Relaxed structures: P-62m Pd2Si(0001) on P-3m1 BaMg2As2(0001)

4 cells of Pd2Si(0001) on 9 of BaMg2As2(0001), with [11-20] along [11-20]; the film is strained by +3.7% and +3.7% in the plane and −7.0% along its normal. The learned potential PET-MAD placed the film on the substrate, for up to three pairs of terminations. DFT then relaxed up to 6 Å on each side of the interface, with the rest of the substrate held and the rest of the film rigid, and the same atoms of each slab alone.

The interface (54 As, 27 Ba, 54 Mg, 96 Pd and 48 Si atoms), relaxed in r2SCAN+rVV10:
279
Lattice="13.4041 0 0 -6.702 11.6083 0 0 0 48" pbc="T T F"
Mg 2.23 1.292 7.03
Mg 6.698 1.292 7.03
Mg 11.166 1.292 7.03
Mg -0.004 5.161 7.03
Mg 4.464 5.161 7.03
Mg 8.932 5.161 7.03
Mg -2.239 9.03 7.03
Mg 2.23 9.03 7.03
Mg 6.698 9.03 7.03
As -0.003 2.58 7.606
As 4.465 2.58 7.606
As 8.933 2.58 7.606
As -2.237 6.449 7.606
As 2.231 6.449 7.606
As 6.699 6.449 7.606
As -4.471 10.319 7.606
As -0.003 10.319 7.606
As 4.465 10.319 7.606
Ba 0.002 0.005 9.804
Ba 4.47 0.005 9.804
Ba 8.938 0.005 9.804
Ba -2.232 3.874 9.804
Ba 2.236 3.874 9.804
Ba 6.704 3.874 9.804
Ba -4.466 7.744 9.804
Ba 0.002 7.744 9.804
Ba 4.47 7.744 9.804
As 2.234 1.29 11.91
As 6.702 1.29 11.91
As 11.17 1.29 11.91
As 0 5.159 11.91
As 4.468 5.159 11.91
As 8.936 5.159 11.91
As -2.234 9.029 11.91
As 2.234 9.029 11.91
As 6.702 9.029 11.91
Mg 0 2.58 12.708
Mg 4.468 2.58 12.708
Mg 8.936 2.58 12.708
Mg -2.234 6.449 12.708
Mg 2.234 6.449 12.708
Mg 6.702 6.449 12.708
Mg -4.468 10.319 12.708
Mg 0 10.319 12.708
Mg 4.468 10.319 12.708
Mg 2.234 1.29 14.605
Mg 6.702 1.29 14.605
Mg 11.17 1.29 14.605
Mg 0 5.159 14.605
Mg 4.468 5.159 14.605
Mg 8.936 5.159 14.605
Mg -2.234 9.029 14.605
Mg 2.234 9.029 14.605
Mg 6.702 9.029 14.605
As 0 2.58 15.404
As 4.468 2.58 15.404
As 8.936 2.58 15.404
As -2.234 6.449 15.404
As 2.234 6.449 15.404
As 6.702 6.449 15.404
As -4.468 10.319 15.404
As 0 10.319 15.404
As 4.468 10.319 15.404
Ba 0 0 17.521
Ba 4.468 0 17.521
Ba 8.936 0 17.521
Ba -2.234 3.869 17.521
Ba 2.234 3.869 17.521
Ba 6.702 3.869 17.521
Ba -4.468 7.739 17.521
Ba 0 7.739 17.521
Ba 4.468 7.739 17.521
As 2.234 1.29 19.638
As 6.702 1.29 19.638
As 11.17 1.29 19.638
As 0 5.159 19.638
As 4.468 5.159 19.638
As 8.936 5.159 19.638
As -2.234 9.029 19.638
As 2.234 9.029 19.638
As 6.702 9.029 19.638
Mg 0 2.58 20.437
Mg 4.468 2.58 20.437
Mg 8.936 2.58 20.437
Mg -2.234 6.449 20.437
Mg 2.234 6.449 20.437
Mg 6.702 6.449 20.437
Mg -4.468 10.319 20.437
Mg 0 10.319 20.437
Mg 4.468 10.319 20.437
Mg 2.234 1.29 22.334
Mg 6.702 1.29 22.334
Mg 11.17 1.29 22.334
Mg 0 5.159 22.334
Mg 4.468 5.159 22.334
Mg 8.936 5.159 22.334
Mg -2.234 9.029 22.334
Mg 2.234 9.029 22.334
Mg 6.702 9.029 22.334
As 0 2.58 23.132
As 4.468 2.58 23.132
As 8.936 2.58 23.132
As -2.234 6.449 23.132
As 2.234 6.449 23.132
As 6.702 6.449 23.132
As -4.468 10.319 23.132
As 0 10.319 23.132
As 4.468 10.319 23.132
Ba 8.991 0.028 25.224
Ba 11.106 3.873 25.169
Ba -0.01 7.718 25.15
Ba 4.433 7.666 25.248
Ba -4.48 7.815 25.218
Ba 6.704 11.582 25.212
Ba 4.451 0.026 25.266
Ba 2.307 3.911 25.335
Ba 6.76 3.877 25.282
As -0.146 5.145 27.198
As 9.003 5.318 27.173
As 6.577 9.016 27.159
As 2.288 9.017 27.277
As 2.313 1.26 27.425
As 6.825 1.269 27.412
As 11.154 1.3 27.358
As 4.612 5.081 27.355
As -2.206 9.062 27.406
Mg 0.024 2.593 27.782
Mg 0.077 10.263 27.905
Mg -2.231 6.467 28.05
Mg 6.798 6.496 28.047
Mg 4.452 10.326 28.117
Mg 4.581 2.568 28.21
Mg 1.071 6.909 28.661
Mg 9.98 3.621 28.926
Mg -5.8 10.702 28.864
Pd 9.123 1.191 28.976
Pd -3.277 11.078 29.008
Pd 3.167 5.564 29.332
Si 7.041 2.446 29.63
Si 3.479 8.106 29.55
Pd 5.901 8.482 29.626
Si -3.221 8.593 29.615
Pd 12.127 0.667 29.699
Pd 5.788 4.635 29.721
Pd 8.991 6.274 29.664
Pd 1.919 10.203 29.738
Pd 5.942 0.202 29.79
Pd 2.513 2.489 29.816
Pd -0.961 4.771 29.762
Pd -0.687 8.533 29.819
Si 0.125 2.651 30.297
Si 6.919 6.441 31.102
Si 3.515 0.625 31.242
Pd 7.945 4.069 31.22
Pd 8.324 8.525 31.158
Si 10.155 0.581 31.266
Pd 5.071 2.469 31.254
Pd -2.337 6.9 31.327
Pd 1.736 8.067 31.289
Pd 4.289 9.925 31.264
Pd 1.037 0.733 31.359
Pd 7.865 1.025 31.435
Pd 11.477 2.688 31.428
Pd 1.244 4.377 31.422
Si 3.658 4.436 31.441
Si 0.029 6.468 31.392
Pd 4.499 6.788 31.372
Pd -2.358 10.011 31.398
Si 0.185 10.248 31.449
Si 10.212 4.697 31.533
Si 6.649 10.235 31.483
Pd 12.139 0.359 32.909
Pd 2.754 2.479 32.886
Si 0.167 2.576 32.917
Si 6.868 2.602 32.949
Pd 5.648 4.802 32.901
Pd 8.738 6.225 32.877
Pd 5.57 0.312 32.997
Pd -1.112 4.868 32.965
Si -3.27 8.405 32.95
Pd -0.578 8.392 32.969
Si 3.514 8.351 32.96
Pd 6.128 8.358 32.968
Pd 2.176 10.562 32.969
Pd 9.436 2.602 33.103
Pd 2.292 6.106 33.116
Pd -4.527 10.604 33.051
Si 3.51 0.636 34.597
Si 10.212 0.636 34.597
Pd 1.059 1.009 34.596
Pd 7.761 1.009 34.596
Pd 5.062 2.57 34.597
Pd 11.764 2.57 34.597
Pd 1.061 4.131 34.596
Pd 7.763 4.131 34.596
Si 3.511 4.505 34.596
Si 10.213 4.505 34.596
Si 0.159 6.441 34.597
Si 6.861 6.441 34.597
Pd -2.292 6.813 34.596
Pd 4.41 6.813 34.596
Pd 1.711 8.374 34.597
Pd 8.413 8.374 34.597
Pd -2.29 9.935 34.596
Pd 4.412 9.935 34.596
Si 0.16 10.309 34.596
Si 6.862 10.309 34.596
Pd 5.541 0.3 36.221
Pd 12.243 0.3 36.221
Si 0.16 2.57 36.221
Pd 2.787 2.563 36.22
Si 6.863 2.57 36.221
Pd 9.489 2.563 36.22
Pd -1.148 4.848 36.221
Pd 5.554 4.848 36.221
Pd 2.19 6.104 36.221
Pd 8.892 6.104 36.221
Si -3.191 8.374 36.221
Pd -0.564 8.367 36.22
Si 3.511 8.374 36.221
Pd 6.138 8.367 36.22
Pd -4.499 10.652 36.221
Pd 2.203 10.652 36.221
Si 3.513 0.638 37.781
Si 10.215 0.638 37.781
Pd 1.055 1.013 37.841
Pd 7.757 1.013 37.841
Pd 5.067 2.576 37.84
Pd 11.769 2.576 37.84
Pd 1.061 4.124 37.842
Pd 7.763 4.124 37.842
Si 3.509 4.507 37.775
Si 10.211 4.507 37.775
Si 0.162 6.442 37.781
Si 6.864 6.442 37.781
Pd -2.296 6.817 37.841
Pd 4.406 6.817 37.841
Pd 1.716 8.38 37.84
Pd 8.418 8.38 37.84
Pd -2.29 9.928 37.842
Pd 4.412 9.928 37.842
Si 0.158 10.311 37.775
Si 6.86 10.311 37.775
Pd 5.577 0.351 39.433
Pd 12.279 0.351 39.433
Pd 2.726 2.568 39.435
Pd 9.428 2.568 39.435
Pd -1.122 4.794 39.435
Pd 5.58 4.794 39.435
Pd 2.226 6.155 39.433
Pd 8.928 6.155 39.433
Pd -0.625 8.372 39.435
Pd 6.077 8.372 39.435
Pd -4.473 10.598 39.435
Pd 2.229 10.598 39.435
Si 0.16 2.569 39.608
Si 6.863 2.569 39.608
Si -3.191 8.373 39.608
Si 3.512 8.373 39.608
Si 3.509 0.636 40.743
Si 10.211 0.636 40.743
Si 3.508 4.506 40.739
Si 10.21 4.506 40.739
Si 0.158 6.44 40.743
Si 6.86 6.44 40.743
Si 0.157 10.31 40.739
Si 6.859 10.31 40.739
Pd 1.12 0.898 41.039
Pd 7.822 0.898 41.039
Pd 4.931 2.571 41.037
Pd 11.633 2.571 41.037
Pd 1.124 4.241 41.035
Pd 7.826 4.241 41.035
Pd -2.231 6.702 41.039
Pd 4.471 6.702 41.039
Pd 1.58 8.375 41.037
Pd 8.282 8.375 41.037
Pd -2.227 10.045 41.035
Pd 4.475 10.045 41.035

The strained slab of P-62m Pd2Si(0001) alone (96 Pd and 48 Si atoms), relaxed in r2SCAN+rVV10:
144
Lattice="13.4041 0 0 -6.702 11.6083 0 0 0 25.6" pbc="T T F"
Pd 5.61 0.427 7.231
Pd 12.312 0.427 7.231
Si 0.158 2.589 7.174
Pd 2.656 2.587 7.229
Si 6.86 2.589 7.174
Pd 9.358 2.587 7.229
Pd -1.089 4.753 7.229
Pd 5.613 4.753 7.229
Pd 2.259 6.231 7.231
Pd 8.961 6.231 7.231
Si -3.193 8.393 7.174
Pd -0.695 8.391 7.229
Si 3.509 8.393 7.174
Pd 6.007 8.391 7.229
Pd -4.44 10.557 7.229
Pd 2.262 10.557 7.229
Si 3.508 4.521 8.545
Si 10.21 4.521 8.545
Si 0.157 10.325 8.545
Si 6.859 10.325 8.545
Si 3.508 0.651 8.55
Si 10.21 0.651 8.55
Si 0.157 6.456 8.55
Si 6.859 6.456 8.55
Pd 1.088 0.968 8.758
Pd 7.79 0.968 8.758
Pd 4.992 2.586 8.758
Pd 11.694 2.586 8.758
Pd 1.094 4.205 8.756
Pd 7.796 4.205 8.756
Pd -2.263 6.772 8.758
Pd 4.439 6.772 8.758
Pd 1.641 8.39 8.758
Pd 8.343 8.39 8.758
Pd -2.258 10.01 8.756
Pd 4.445 10.01 8.756
Si 0.159 2.59 10.328
Si 6.861 2.59 10.328
Si -3.192 8.394 10.328
Si 3.51 8.394 10.328
Pd 5.556 0.335 10.405
Pd 12.258 0.335 10.405
Pd 2.761 2.582 10.408
Pd 9.463 2.582 10.408
Pd -1.145 4.841 10.407
Pd 5.557 4.841 10.407
Pd 2.205 6.139 10.405
Pd 8.907 6.139 10.405
Pd -0.59 8.386 10.408
Pd 6.112 8.387 10.408
Pd -4.496 10.645 10.407
Pd 2.206 10.645 10.407
Si 3.508 0.654 11.972
Si 10.21 0.654 11.972
Pd 1.057 1.026 11.972
Pd 7.759 1.026 11.972
Pd 5.06 2.588 11.973
Pd 11.762 2.588 11.973
Pd 1.059 4.148 11.972
Pd 7.761 4.148 11.972
Si 3.509 4.522 11.972
Si 10.211 4.522 11.972
Si 0.157 6.458 11.972
Si 6.859 6.458 11.972
Pd -2.294 6.83 11.972
Pd 4.408 6.83 11.972
Pd 1.709 8.392 11.973
Pd 8.411 8.392 11.973
Pd -2.292 9.953 11.972
Pd 4.41 9.953 11.972
Si 0.158 10.326 11.972
Si 6.86 10.326 11.972
Pd 5.539 0.317 13.597
Pd 12.241 0.317 13.597
Si 0.159 2.587 13.596
Pd 2.785 2.58 13.596
Si 6.861 2.587 13.596
Pd 9.487 2.58 13.596
Pd -1.15 4.865 13.596
Pd 5.552 4.865 13.596
Pd 2.188 6.121 13.597
Pd 8.89 6.121 13.597
Si -3.192 8.391 13.596
Pd -0.566 8.384 13.596
Si 3.51 8.391 13.596
Pd 6.136 8.384 13.596
Pd -4.501 10.669 13.596
Pd 2.201 10.669 13.596
Si 3.511 0.655 15.156
Si 10.213 0.655 15.156
Pd 1.053 1.031 15.216
Pd 7.755 1.031 15.216
Pd 5.066 2.593 15.216
Pd 11.768 2.593 15.216
Pd 1.059 4.141 15.217
Pd 7.761 4.141 15.217
Si 3.507 4.524 15.151
Si 10.209 4.524 15.151
Si 0.16 6.46 15.156
Si 6.862 6.46 15.156
Pd -2.298 6.835 15.216
Pd 4.404 6.835 15.216
Pd 1.715 8.397 15.216
Pd 8.417 8.397 15.216
Pd -2.292 9.945 15.217
Pd 4.41 9.945 15.217
Si 0.156 10.329 15.151
Si 6.858 10.329 15.151
Pd 5.575 0.368 16.808
Pd 12.277 0.368 16.808
Pd 2.724 2.585 16.81
Pd 9.426 2.585 16.81
Pd -1.124 4.811 16.81
Pd 5.578 4.811 16.81
Pd 2.224 6.172 16.808
Pd 8.926 6.172 16.808
Pd -0.627 8.389 16.81
Pd 6.075 8.389 16.81
Pd -4.475 10.615 16.81
Pd 2.227 10.615 16.81
Si 0.159 2.587 16.984
Si 6.861 2.587 16.984
Si -3.192 8.391 16.984
Si 3.51 8.391 16.984
Si 3.507 0.653 18.119
Si 10.209 0.653 18.119
Si 3.506 4.523 18.114
Si 10.208 4.523 18.114
Si 0.156 6.457 18.119
Si 6.858 6.457 18.119
Si 0.155 10.327 18.114
Si 6.857 10.327 18.114
Pd 1.119 0.915 18.415
Pd 7.821 0.915 18.415
Pd 4.929 2.588 18.413
Pd 11.631 2.588 18.413
Pd 1.122 4.258 18.411
Pd 7.824 4.258 18.411
Pd -2.232 6.72 18.415
Pd 4.47 6.72 18.415
Pd 1.578 8.392 18.413
Pd 8.28 8.392 18.413
Pd -2.229 10.062 18.411
Pd 4.473 10.062 18.411

The interface (54 As, 27 Ba, 54 Mg, 96 Pd and 48 Si atoms), relaxed in r2SCAN+rVV10:
279
Lattice="13.4041 0 0 -6.702 11.6083 0 0 0 48" pbc="T T F"
Mg 2.23 1.292 6.856
Mg 6.698 1.292 6.856
Mg 11.166 1.292 6.856
Mg -0.004 5.161 6.856
Mg 4.464 5.161 6.856
Mg 8.932 5.161 6.856
Mg -2.239 9.03 6.856
Mg 2.23 9.03 6.856
Mg 6.698 9.03 6.856
As -0.003 2.58 7.433
As 4.465 2.58 7.433
As 8.933 2.58 7.433
As -2.237 6.449 7.433
As 2.231 6.449 7.433
As 6.699 6.449 7.433
As -4.471 10.319 7.433
As -0.003 10.319 7.433
As 4.465 10.319 7.433
Ba 0.002 0.005 9.63
Ba 4.47 0.005 9.63
Ba 8.938 0.005 9.63
Ba -2.232 3.874 9.63
Ba 2.236 3.874 9.63
Ba 6.704 3.874 9.63
Ba -4.466 7.744 9.63
Ba 0.002 7.744 9.63
Ba 4.47 7.744 9.63
As 2.234 1.29 11.736
As 6.702 1.29 11.736
As 11.17 1.29 11.736
As 0 5.159 11.736
As 4.468 5.159 11.736
As 8.936 5.159 11.736
As -2.234 9.029 11.736
As 2.234 9.029 11.736
As 6.702 9.029 11.736
Mg 0 2.58 12.534
Mg 4.468 2.58 12.534
Mg 8.936 2.58 12.534
Mg -2.234 6.449 12.534
Mg 2.234 6.449 12.534
Mg 6.702 6.449 12.534
Mg -4.468 10.319 12.534
Mg 0 10.319 12.534
Mg 4.468 10.319 12.534
Mg 2.234 1.29 14.432
Mg 6.702 1.29 14.432
Mg 11.17 1.29 14.432
Mg 0 5.159 14.432
Mg 4.468 5.159 14.432
Mg 8.936 5.159 14.432
Mg -2.234 9.029 14.432
Mg 2.234 9.029 14.432
Mg 6.702 9.029 14.432
As 0 2.58 15.23
As 4.468 2.58 15.23
As 8.936 2.58 15.23
As -2.234 6.449 15.23
As 2.234 6.449 15.23
As 6.702 6.449 15.23
As -4.468 10.319 15.23
As 0 10.319 15.23
As 4.468 10.319 15.23
Ba 0 0 17.347
Ba 4.468 0 17.347
Ba 8.936 0 17.347
Ba -2.234 3.869 17.347
Ba 2.234 3.869 17.347
Ba 6.702 3.869 17.347
Ba -4.468 7.739 17.347
Ba 0 7.739 17.347
Ba 4.468 7.739 17.347
As 2.234 1.29 19.465
As 6.702 1.29 19.465
As 11.17 1.29 19.465
As 0 5.159 19.465
As 4.468 5.159 19.465
As 8.936 5.159 19.465
As -2.234 9.029 19.465
As 2.234 9.029 19.465
As 6.702 9.029 19.465
Mg 0 2.58 20.263
Mg 4.468 2.58 20.263
Mg 8.936 2.58 20.263
Mg -2.234 6.449 20.263
Mg 2.234 6.449 20.263
Mg 6.702 6.449 20.263
Mg -4.468 10.319 20.263
Mg 0 10.319 20.263
Mg 4.468 10.319 20.263
Mg 2.234 1.29 22.16
Mg 6.702 1.29 22.16
Mg 11.17 1.29 22.16
Mg 0 5.159 22.16
Mg 4.468 5.159 22.16
Mg 8.936 5.159 22.16
Mg -2.234 9.029 22.16
Mg 2.234 9.029 22.16
Mg 6.702 9.029 22.16
As 0 2.58 22.959
As 4.468 2.58 22.959
As 8.936 2.58 22.959
As -2.234 6.449 22.959
As 2.234 6.449 22.959
As 6.702 6.449 22.959
As -4.468 10.319 22.959
As 0 10.319 22.959
As 4.468 10.319 22.959
Ba 0.006 0.014 25.024
Ba 4.471 7.727 25.028
Ba 2.221 11.607 25.028
Ba -2.22 3.872 25.06
Ba 2.221 3.866 25.081
Ba 6.711 3.885 25.075
Ba 8.927 7.721 25.062
Ba -0.003 7.759 25.067
Ba -2.224 11.6 25.073
As 11.242 1.255 27.093
As 6.626 8.997 27.097
As 2.241 9.115 27.129
As 6.654 1.218 27.204
As -0.005 5.161 27.195
As 4.568 5.166 27.206
As 8.932 5.168 27.229
As -2.217 9.037 27.211
As 2.168 1.368 27.275
Mg 8.982 2.498 27.756
Mg -2.232 6.453 27.809
Mg 2.275 6.514 27.771
Mg -4.555 10.287 27.752
Mg 4.478 10.334 27.803
Mg 4.48 2.594 27.889
Mg -0.087 2.612 28.022
Mg 6.737 6.522 28.023
Mg 0.04 10.287 28.017
Pd 12.154 0.537 29.64
Pd 5.554 8.636 29.667
Pd 2.475 10.315 29.662
Pd 5.44 0.473 29.814
Pd 2.174 2.9 29.797
Pd 5.865 4.519 29.815
Pd -0.707 4.635 29.82
Pd 8.825 6.125 29.82
Pd -1.352 8.718 29.809
Si 1.225 0.667 29.97
Si 7.831 0.748 30.084
Si 4.436 6.459 30.097
Pd 8.846 2.948 30.198
Pd 2.044 6.226 30.229
Pd -4.094 10.296 30.19
Si 11.247 2.693 30.315
Si 1.067 8.419 30.259
Si 7.882 8.365 30.306
Si -2.211 6.492 30.449
Si 4.497 2.616 30.571
Si 4.5 10.367 31.253
Pd 9.937 0.863 31.419
Si 1.139 4.423 31.448
Si 7.735 4.618 31.443
Pd 3.295 8.23 31.433
Si -2.103 10.414 31.445
Pd 6.955 10.43 31.405
Pd -0.051 2.248 31.464
Pd 6.475 6.756 31.485
Pd 0.377 10.427 31.477
Pd 3.152 0.966 31.578
Pd 6.59 2.309 31.595
Pd 3.719 4.581 31.608
Pd 10.485 4.592 31.633
Pd -0.21 6.836 31.634
Pd -3.501 8.056 31.636
Pd 12.077 0.301 33.131
Pd 5.403 8.83 33.126
Pd 2.708 10.363 33.135
Pd 5.396 0.311 33.187
Pd 2.039 2.985 33.201
Pd 8.779 2.976 33.161
Pd -0.618 4.517 33.161
Pd 6.04 4.569 33.197
Pd 8.693 6.096 33.164
Pd 2.045 6.153 33.164
Pd -1.297 8.854 33.17
Pd -4.043 10.351 33.159
Si 1.116 0.674 33.279
Si 7.864 0.683 33.277
Si 4.496 2.622 33.316
Si 11.217 2.591 33.259
Si -2.208 6.494 33.338
Si 4.488 6.529 33.278
Si 7.818 8.433 33.257
Si 1.168 8.456 33.257
Pd 3.186 1.032 34.81
Pd 9.888 1.032 34.81
Pd -0.179 2.288 34.81
Pd 6.523 2.288 34.81
Si 1.143 4.558 34.81
Pd 3.769 4.551 34.809
Si 7.845 4.558 34.81
Pd 10.471 4.551 34.809
Pd -0.165 6.836 34.81
Pd 6.537 6.836 34.81
Pd -3.53 8.092 34.81
Pd 3.172 8.092 34.81
Si -2.208 10.362 34.81
Pd 0.418 10.355 34.809
Si 4.494 10.362 34.81
Pd 7.12 10.355 34.809
Pd 5.394 0.315 36.433
Pd 12.097 0.315 36.433
Si 1.142 0.688 36.432
Si 7.844 0.688 36.432
Si 4.493 2.624 36.433
Si 11.195 2.624 36.433
Pd 2.042 2.996 36.433
Pd 8.744 2.996 36.433
Pd -0.658 4.558 36.434
Pd 6.045 4.558 36.434
Pd 2.043 6.119 36.433
Pd 8.745 6.119 36.433
Si -2.209 6.492 36.432
Si 4.493 6.492 36.432
Si 1.142 8.428 36.433
Si 7.844 8.428 36.433
Pd -1.309 8.801 36.433
Pd 5.393 8.801 36.433
Pd -4.008 10.362 36.434
Pd 2.694 10.362 36.434
Pd 3.189 1.014 38.013
Pd 9.891 1.014 38.013
Pd -0.166 2.302 38.015
Pd 6.536 2.302 38.015
Pd 3.752 4.556 38.013
Pd 10.454 4.556 38.013
Pd -0.162 6.818 38.013
Pd 6.54 6.818 38.013
Pd -3.517 8.106 38.015
Pd 3.185 8.106 38.015
Pd 0.401 10.36 38.013
Pd 7.103 10.36 38.013
Si 1.143 4.558 38.061
Si 7.845 4.558 38.061
Si -2.208 10.362 38.061
Si 4.494 10.362 38.061
Pd 5.431 0.371 39.627
Pd 12.133 0.371 39.627
Pd 2.075 2.938 39.627
Pd 8.777 2.938 39.627
Pd -0.726 4.563 39.627
Pd 5.976 4.563 39.627
Pd 2.08 6.175 39.627
Pd 8.782 6.175 39.627
Pd -1.276 8.742 39.627
Pd 5.426 8.742 39.627
Pd -4.077 10.367 39.627
Pd 2.625 10.367 39.627
Si 1.141 0.69 39.844
Si 7.843 0.69 39.844
Si 4.494 2.625 39.825
Si 11.196 2.625 39.825
Si -2.21 6.494 39.844
Si 4.492 6.494 39.844
Si 1.143 8.429 39.825
Si 7.845 8.429 39.825
Pd 3.252 0.915 41.156
Pd 9.954 0.915 41.156
Pd -0.108 2.405 41.156
Pd 6.594 2.405 41.156
Si 1.143 4.558 41.219
Pd 3.632 4.552 41.156
Si 7.845 4.558 41.219
Pd 10.334 4.552 41.156
Pd -0.099 6.719 41.156
Pd 6.603 6.719 41.156
Pd -3.459 8.209 41.156
Pd 3.243 8.209 41.156
Si -2.208 10.363 41.219
Pd 0.281 10.356 41.156
Si 4.494 10.363 41.219
Pd 6.983 10.356 41.156

The strained slab of P-62m Pd2Si(0001) alone (96 Pd and 48 Si atoms), relaxed in r2SCAN+rVV10:
144
Lattice="13.4041 0 0 -6.702 11.6083 0 0 0 25.6" pbc="T T F"
Pd 5.465 0.438 7.165
Pd 12.166 0.437 7.166
Pd 2.11 2.883 7.161
Pd 8.812 2.883 7.16
Pd -0.795 4.562 7.16
Pd 5.908 4.561 7.16
Pd 2.113 6.242 7.165
Pd 8.815 6.242 7.166
Pd -1.241 8.688 7.161
Pd 5.461 8.688 7.161
Pd -4.146 10.366 7.161
Pd 2.557 10.366 7.16
Si 1.141 0.692 7.508
Si 7.843 0.692 7.506
Si 4.495 2.626 7.503
Si 11.197 2.625 7.502
Si -2.21 6.496 7.508
Si 4.492 6.497 7.506
Si 1.144 8.43 7.503
Si 7.845 8.43 7.503
Si 1.142 4.56 8.584
Si 7.843 4.56 8.584
Si -2.21 10.365 8.584
Si 4.492 10.364 8.585
Pd 3.213 0.972 8.736
Pd 9.914 0.972 8.736
Pd -0.136 2.351 8.74
Pd 6.567 2.351 8.739
Pd 3.701 4.558 8.736
Pd 10.403 4.556 8.737
Pd -0.138 6.776 8.736
Pd 6.563 6.776 8.736
Pd -3.486 8.155 8.74
Pd 3.216 8.155 8.74
Pd 0.35 10.362 8.736
Pd 7.052 10.361 8.737
Pd 5.391 0.308 10.351
Pd 12.093 0.308 10.351
Pd 2.04 3.007 10.357
Pd 8.742 3.007 10.357
Pd -0.653 4.567 10.357
Pd 6.049 4.566 10.357
Pd 2.04 6.112 10.351
Pd 8.742 6.112 10.35
Pd -1.31 8.811 10.357
Pd 5.391 8.81 10.357
Pd -4.003 10.371 10.357
Pd 2.698 10.371 10.357
Si 1.138 0.696 10.46
Si 7.84 0.696 10.46
Si 4.499 2.625 10.452
Si 11.201 2.625 10.452
Si -2.213 6.5 10.46
Si 4.489 6.5 10.46
Si 1.148 8.429 10.452
Si 7.85 8.429 10.452
Pd 3.186 1.035 12.006
Pd 9.888 1.035 12.006
Pd -0.179 2.291 12.007
Pd 6.523 2.291 12.007
Si 1.143 4.561 12.006
Pd 3.769 4.554 12.006
Si 7.845 4.561 12.006
Pd 10.471 4.554 12.006
Pd -0.165 6.839 12.006
Pd 6.537 6.839 12.006
Pd -3.53 8.095 12.007
Pd 3.172 8.095 12.007
Si -2.208 10.365 12.006
Pd 0.418 10.358 12.006
Si 4.494 10.365 12.006
Pd 7.12 10.358 12.006
Pd 5.394 0.318 13.629
Pd 12.096 0.318 13.629
Si 1.142 0.692 13.629
Si 7.844 0.692 13.629
Si 4.493 2.627 13.629
Si 11.195 2.627 13.629
Pd 2.041 2.999 13.629
Pd 8.743 2.999 13.629
Pd -0.658 4.561 13.63
Pd 6.044 4.561 13.63
Pd 2.043 6.122 13.629
Pd 8.745 6.122 13.629
Si -2.209 6.496 13.629
Si 4.493 6.496 13.629
Si 1.142 8.431 13.629
Si 7.844 8.431 13.629
Pd -1.31 8.804 13.629
Pd 5.393 8.804 13.629
Pd -4.009 10.365 13.63
Pd 2.693 10.365 13.63
Pd 3.189 1.017 15.209
Pd 9.891 1.017 15.209
Pd -0.167 2.305 15.211
Pd 6.535 2.305 15.211
Pd 3.751 4.559 15.209
Pd 10.453 4.559 15.209
Pd -0.162 6.821 15.209
Pd 6.54 6.821 15.209
Pd -3.518 8.109 15.211
Pd 3.185 8.109 15.211
Pd 0.4 10.363 15.209
Pd 7.102 10.363 15.209
Si 1.143 4.561 15.257
Si 7.845 4.561 15.257
Si -2.208 10.365 15.257
Si 4.494 10.365 15.257
Pd 5.431 0.374 16.824
Pd 12.133 0.374 16.824
Pd 2.074 2.941 16.823
Pd 8.776 2.941 16.823
Pd -0.727 4.566 16.823
Pd 5.975 4.566 16.823
Pd 2.08 6.178 16.824
Pd 8.782 6.178 16.824
Pd -1.277 8.745 16.823
Pd 5.425 8.745 16.823
Pd -4.078 10.371 16.823
Pd 2.624 10.371 16.823
Si 1.141 0.693 17.04
Si 7.843 0.693 17.04
Si 4.494 2.628 17.021
Si 11.196 2.628 17.021
Si -2.21 6.497 17.04
Si 4.492 6.497 17.04
Si 1.143 8.432 17.021
Si 7.845 8.432 17.021
Pd 3.251 0.918 18.353
Pd 9.954 0.918 18.353
Pd -0.108 2.408 18.352
Pd 6.594 2.408 18.352
Si 1.142 4.561 18.416
Pd 3.631 4.555 18.352
Si 7.844 4.561 18.416
Pd 10.334 4.555 18.352
Pd -0.1 6.722 18.353
Pd 6.603 6.722 18.353
Pd -3.459 8.212 18.352
Pd 3.243 8.212 18.352
Si -2.209 10.366 18.416
Pd 0.28 10.359 18.352
Si 4.493 10.366 18.416
Pd 6.983 10.359 18.352
